Relaxed crystal structures

Cu15Te8 (P3m1), relaxed in r2SCAN+rVV10:
{"group": "P3m1", "cell": {"a": 8.286, "c": 7.203}, "sites": [["Cu", "1a", 0, 0, 0], ["Cu", "1b", "1/3", "2/3", 0.2603], ["Cu", "1c", "2/3", "1/3", 0.5737], ["Cu", "3d", 0.1519, 0.8481, 0.8042], ["Cu", "3d", 0.1825, 0.8175, 0.4621], ["Cu", "3d", 0.4968, 0.5032, 0.7055], ["Cu", "3d", 0.8443, 0.1557, 0.5667], ["Te", "1a", 0, 0, 0.3737], ["Te", "1b", "1/3", "2/3", 0.8889], ["Te", "3d", 0.5131, 0.4869, 0.3399], ["Te", "3d", 0.8194, 0.1806, 0.925]]}

Cu15Te8 (P3m1), relaxed in PBEsol:
{"group": "P3m1", "cell": {"a": 8.217, "c": 7.159}, "sites": [["Cu", "1a", 0, 0, 0], ["Cu", "1b", "1/3", "2/3", 0.2554], ["Cu", "1c", "2/3", "1/3", 0.5816], ["Cu", "3d", 0.1496, 0.8504, 0.7999], ["Cu", "3d", 0.1849, 0.8151, 0.4606], ["Cu", "3d", 0.4949, 0.5051, 0.6998], ["Cu", "3d", 0.8446, 0.1554, 0.5642], ["Te", "1a", 0, 0, 0.3704], ["Te", "1b", "1/3", "2/3", 0.8857], ["Te", "3d", 0.5149, 0.4851, 0.3326], ["Te", "3d", 0.8176, 0.1824, 0.9251]]}

Cu3GeS4 (I-42m), relaxed in r2SCAN+rVV10:
{"group": "I-42m", "cell": {"a": 5.208, "c": 10.465}, "sites": [["Cu", "2a", 0, 0, 0], ["Cu", "4d", 0, 0.5, 0.25], ["Ge", "2b", 0, 0, 0.5], ["S", "8i", 0.2487, 0.2487, 0.3745]]}

Cu5Zn8 (I-43m), relaxed in r2SCAN+rVV10:
{"group": "I-43m", "cell": {"a": 8.698}, "sites": [["Cu", "8c", 0.1725, 0.1725, 0.1725], ["Cu", "12e", 0.356, 0, 0], ["Zn", "8c", 0.3907, 0.3907, 0.3907], ["Zn", "24g", 0.1867, 0.1867, 0.4654]]}

CuZn (Pm-3m), no spin, relaxed in r2SCAN+rVV10:
{"group": "Pm-3m", "cell": {"a": 2.906}, "sites": [["Cu", "1a", 0, 0, 0], ["Zn", "1b", 0.5, 0.5, 0.5]]}

Cu (Fm-3m), no spin, relaxed in r2SCAN+rVV10:
{"group": "Fm-3m", "cell": {"a": 3.561}, "sites": [["Cu", "4a", 0, 0, 0]]}

Cu8Ge (I4/mmm), relaxed in r2SCAN+rVV10:
{"group": "I4/mmm", "cell": {"a": 7.582, "c": 3.659}, "sites": [["Cu", "8h", 0.3318, 0.3318, 0], ["Cu", "8i", 0.3354, 0, 0], ["Ge", "2a", 0, 0, 0]]}

Cu6ZnGe (P4/mmm), relaxed in r2SCAN+rVV10:
{"group": "P4/mmm", "cell": {"a": 3.652, "c": 7.177}, "sites": [["Zn", "1a", 0, 0, 0], ["Ge", "1b", 0, 0, 0.5], ["Cu", "1c", 0.5, 0.5, 0], ["Cu", "1d", 0.5, 0.5, 0.5], ["Cu", "4i", 0, 0.5, 0.2491]]}
